Relaxed structures: Mg4ZrN4

In Mg4ZrN4, every Zr atom was replaced by Ti, Sn or Hf. Each began in the structure of Mg4ZrN4, and the atoms and the lattice relaxed within its symmetry.

Mg4TiN4 (P-43m), relaxed in PBE (VASP):
{"group": "P-43m", "cell": {"a": 4.844}, "sites": [["Mg", "1a", 0, 0, 0], ["Mg", "3d", 0, 0, 0.5], ["N", "4e", 0.2548, 0.2548, 0.7452], ["Ti", "1b", 0.5, 0.5, 0.5]]}

Mg4SnN4 (P-43m), relaxed in PBE (VASP):
{"group": "P-43m", "cell": {"a": 4.943}, "sites": [["Mg", "1a", 0, 0, 0], ["Mg", "3d", 0, 0, 0.5], ["N", "4e", 0.2412, 0.2412, 0.7588], ["Sn", "1b", 0.5, 0.5, 0.5]]}

Mg4HfN4 (P-43m), relaxed in PBE (VASP):
{"group": "P-43m", "cell": {"a": 4.921}, "sites": [["Hf", "1b", 0.5, 0.5, 0.5], ["Mg", "1a", 0, 0, 0], ["Mg", "3d", 0, 0, 0.5], ["N", "4e", 0.2473, 0.2473, 0.7527]]}

Mg4TiN4 (P-43m), held on the lattice of Mg4ZrN4, relaxed in PBE (VASP):
{"group": "P-43m", "cell": {"a": 4.941}, "sites": [["Mg", "1a", 0, 0, 0], ["Mg", "3d", 0, 0, 0.5], ["N", "4e", 0.2547, 0.2547, 0.7453], ["Ti", "1b", 0.5, 0.5, 0.5]]}
